Relaxed point defects in CaAg2Zn3 (P6/mmm)

Each is one defect in a periodic cell, named by the atoms that it adds and removes. Nearby atoms may have rearranged, and its site needn't be the most stable one. Unless it was free, the lattice is the bulk crystal's, which may come from another functional.

One Ca vacancy (Ag18Ca8Zn27), relaxed in r2SCAN:
53
Lattice="-8.0539 -4.6499 0 8.0539 -4.6499 0 0 0 13.2792" pbc="T T T"
Ag 0 -6.346 0
Ca -2.685 -4.65 0
Ca 2.685 -4.65 0
Ag -5.496 -3.173 0
Ag 5.496 -3.173 0
Ag 0 -2.954 0
Ag -2.558 -1.477 0
Ag 2.558 -1.477 0
Zn -1.368 -6.93 2.225
Zn 1.368 -6.93 2.225
Zn -5.317 -4.65 2.225
Zn 0 -4.65 2.156
Zn 5.317 -4.65 2.225
Zn -1.368 -2.37 2.225
Zn 1.368 -2.37 2.225
Zn -4.027 -2.325 2.156
Zn 4.027 -2.325 2.156
Ag 0 -6.201 4.421
Ca -2.685 -4.65 4.447
Ca 2.685 -4.65 4.447
Ag -5.371 -3.101 4.421
Ag 0 -3.098 4.421
Ag 5.371 -3.101 4.421
Ag -2.683 -1.549 4.421
Ag 2.683 -1.549 4.421
Ca 0 0 4.416
Zn -1.351 -6.96 6.64
Zn 1.351 -6.96 6.64
Zn -5.352 -4.65 6.64
Zn 0 -4.65 6.64
Zn 5.352 -4.65 6.64
Zn -4.027 -2.325 6.64
Zn -1.351 -2.34 6.64
Zn 1.351 -2.34 6.64
Zn 4.027 -2.325 6.64
Ca -2.685 -4.65 8.832
Ca 2.685 -4.65 8.832
Ag 0 -6.201 8.858
Ag -5.371 -3.101 8.858
Ag 0 -3.098 8.858
Ag 5.371 -3.101 8.858
Ag -2.683 -1.549 8.858
Ag 2.683 -1.549 8.858
Ca 0 0 8.863
Zn -1.368 -6.93 11.055
Zn 1.368 -6.93 11.055
Zn -5.317 -4.65 11.055
Zn 0 -4.65 11.123
Zn 5.317 -4.65 11.055
Zn -1.368 -2.37 11.055
Zn 1.368 -2.37 11.055
Zn -4.027 -2.325 11.123
Zn 4.027 -2.325 11.123
